Relaxed crystal structures

Na2Ni(SeO4)2·2H2O (P-1), relaxed in r2SCAN+U:
{"group": "P-1", "cell": {"a": 5.49, "b": 5.918, "c": 7.145, "alpha": 108.61, "beta": 98.66, "gamma": 107.42}, "sites": [["Na", "2i", 0.3408, 0.7166, 0.2491], ["Ni", "1a", 0, 0, 0], ["H", "2i", 0.0833, 0.1519, 0.7051], ["H", "2i", 0.139, 0.1248, 0.3889], ["Se", "2i", 0.3312, 0.6689, 0.7612], ["O", "2i", 0.0707, 0.9606, 0.2703], ["O", "2i", 0.082, 0.666, 0.8689], ["O", "2i", 0.285, 0.367, 0.6288], ["O", "2i", 0.3501, 0.8337, 0.6169], ["O", "2i", 0.3956, 0.2259, 0.0491]]}

Ni3O4 (I4/mmm), relaxed in r2SCAN+U:
{"group": "I4/mmm", "cell": {"a": 4.049, "c": 8.09}, "sites": [["Ni", "2a", 0, 0, 0], ["Ni", "4d", 0, 0.5, 0.25], ["O", "4c", 0, 0.5, 0], ["O", "4e", 0, 0, 0.229]]}

Ni6SeO8 (Fm-3m), relaxed in r2SCAN+U:
{"group": "Fm-3m", "cell": {"a": 8.428}, "sites": [["Se", "4a", 0, 0, 0], ["Ni", "24d", 0, 0.25, 0.25], ["O", "8c", 0.25, 0.25, 0.25], ["O", "24e", 0.2415, 0, 0]]}
